Relaxed crystal structures

CaN2 (C2/c), relaxed in r2SCAN+rVV10:
{"group": "C2/c", "cell": {"a": 6.225, "b": 3.9, "c": 6.431, "beta": 103.48}, "sites": [["Ca", "4e", 0, 0.1999, 0.25], ["N", "8f", 0.302, 0.1337, 0.0551]]}

CdN2 (Pnnm), no spin, relaxed in r2SCAN+rVV10:
{"group": "Pnnm", "cell": {"a": 4.544, "b": 5.33, "c": 3.122}, "sites": [["Cd", "2a", 0, 0, 0], ["N", "4g", 0.1025, 0.4248, 0]]}

CaN2 (Immm), relaxed in r2SCAN:
{"group": "Immm", "cell": {"a": 4.546, "b": 4.943, "c": 3.692}, "sites": [["Ca", "2a", 0, 0, 0], ["N", "4f", 0.1392, 0.5, 0]]}

Ca3ZrN4 (I4/mmm), relaxed in r2SCAN+rVV10:
{"group": "I4/mmm", "cell": {"a": 4.788, "c": 9.838}, "sites": [["Zr", "2a", 0, 0, 0], ["Ca", "2b", 0, 0, 0.5], ["Ca", "4d", 0, 0.5, 0.25], ["N", "4c", 0, 0.5, 0], ["N", "4e", 0, 0, 0.216]]}

CaSiN (P4/nmm), relaxed in r2SCAN:
{"group": "P4/nmm", "origin": 2, "cell": {"a": 3.556, "c": 7.026}, "sites": [["Si", "2c", 0.25, 0.25, 0.0702], ["N", "2c", 0.25, 0.25, 0.3143], ["Ca", "2c", 0.25, 0.25, 0.6593]]}

Ca2GeAsN2 (P4mm), relaxed in r2SCAN:
{"group": "P4mm", "cell": {"a": 3.687, "c": 7.068}, "sites": [["Ge", "1a", 0, 0, 0.061], ["N", "1a", 0, 0, 0.3206], ["Ca", "1a", 0, 0, 0.6553], ["As", "1b", 0.5, 0.5, 0.9348], ["N", "1b", 0.5, 0.5, 0.6746], ["Ca", "1b", 0.5, 0.5, 0.3435]]}

Ca2GaGeN2 (P4mm), relaxed in r2SCAN+rVV10:
{"group": "P4mm", "cell": {"a": 3.582, "c": 7.313}, "sites": [["Ge", "1a", 0, 0, 0.075], ["N", "1a", 0, 0, 0.3237], ["Ca", "1a", 0, 0, 0.652], ["Ga", "1b", 0.5, 0.5, 0.9244], ["N", "1b", 0.5, 0.5, 0.6711], ["Ca", "1b", 0.5, 0.5, 0.3472]]}
